Relaxed crystal structures

LiCoSbO4 (P4122), relaxed in r2SCAN+U:
{"group": "P4_122", "cell": {"a": 6.066, "c": 8.476}, "sites": [["Li", "4a", 0, 0.2056, 0], ["Sb", "4b", 0.5, 0.2277, 0], ["Co", "4c", 0.2514, 0.2514, 0.375], ["O", "8d", -0.0189, 0.7381, 0.2488], ["O", "8d", 0.5224, 0.2692, 0.2353]]}

LiCoAsO4 (I-42d), relaxed in r2SCAN+U:
{"group": "I-42d", "cell": {"a": 8.237, "c": 16.428}, "sites": [["Co", "16e", 0.1349, 0.1242, 0.0638], ["Li", "16e", 0.1086, 0.1268, 0.5608], ["As", "8c", 0, 0, 0.2505], ["As", "8d", 0.7457, 0.25, 0.125], ["O", "16e", -0.1313, -0.1239, -0.0645], ["O", "16e", -0.1293, -0.1368, 0.4351], ["O", "16e", 0.1189, 0.1211, 0.1898], ["O", "16e", 0.1186, -0.1189, 0.3101]]}

LiCoAsO4 (I-42d), relaxed in HSE06:
{"group": "I-42d", "cell": {"a": 8.243, "c": 16.401}, "sites": [["Co", "16e", 0.1355, 0.1241, 0.0637], ["Li", "16e", 0.1062, 0.1282, 0.5608], ["As", "8c", 0, 0, 0.2502], ["As", "8d", 0.747, 0.25, 0.125], ["O", "16e", -0.1315, -0.124, -0.0647], ["O", "16e", -0.1301, -0.1379, 0.4349], ["O", "16e", 0.1176, 0.1212, 0.1897], ["O", "16e", 0.1178, -0.1188, 0.3097]]}

LiCoAsO4 (C2), relaxed in r2SCAN+U:
{"group": "C2", "cell": {"a": 11.623, "b": 11.621, "c": 8.238, "beta": 89.47}, "sites": [["Li", "2a", 0, 0, 0], ["Li", "4c", 0.1248, 0.1167, 0.2423], ["Li", "4c", 0.1184, 0.8814, 0.2465], ["Li", "4c", 0.2413, -0.0004, 0.0066], ["Li", "2b", 0, 0.7636, 0.5], ["Co", "2a", 0, 0.5008, 0], ["Co", "4c", 0.2461, 0.7506, 0.5023], ["Co", "2b", 0, 0.2426, 0.5], ["Co", "4c", 0.6249, 0.1291, 0.247], ["Co", "4c", 0.6288, 0.8707, 0.2433], ["As", "4c", 0.372, 0.0005, 0.3744], ["As", "4c", 0.875, -0.0006, 0.3727], ["As", "4c", 0.6219, 0.2527, 0.8771], ["As", "4c", 0.6246, 0.7483, 0.8749], ["O", "4c", 0.2573, 0, 0.2566], ["O", "4c", 0.751, 0.0007, 0.2568], ["O", "4c", 0.5053, 0.248, 0.7539], ["O", "4c", 0.5047, 0.7528, 0.7519], ["O", "4c", 0.993, 0.0022, 0.2568], ["O", "4c", 0.4969, -0.0018, 0.257], ["O", "4c", 0.2441, 0.2516, 0.751], ["O", "4c", 0.2436, 0.7492, 0.7539], ["O", "4c", 0.1262, 0.8689, 0.9951], ["O", "4c", 0.6231, 0.8715, 0.9914], ["O", "4c", 0.3776, 0.1187, 0.4972], ["O", "4c", 0.371, 0.6211, 0.494], ["O", "4c", 0.1257, 0.1328, 0.9938], ["O", "4c", 0.6235, 0.1291, 0.9948], ["O", "4c", 0.3722, 0.381, 0.4941], ["O", "4c", 0.3769, 0.8791, 0.4968]]}

LiCoPO4 (I-42d), relaxed in r2SCAN+U:
{"group": "I-42d", "cell": {"a": 8.021, "c": 15.914}, "sites": [["Co", "16e", 0.1369, 0.1242, 0.0644], ["Li", "16e", 0.1017, 0.1317, 0.5606], ["P", "8c", 0, 0, 0.251], ["P", "8d", 0.748, 0.25, 0.125], ["O", "16e", -0.1382, -0.1303, -0.0681], ["O", "16e", -0.1371, -0.1461, 0.4314], ["O", "16e", 0.1106, 0.114, 0.1942], ["O", "16e", 0.1118, -0.1106, 0.3071]]}
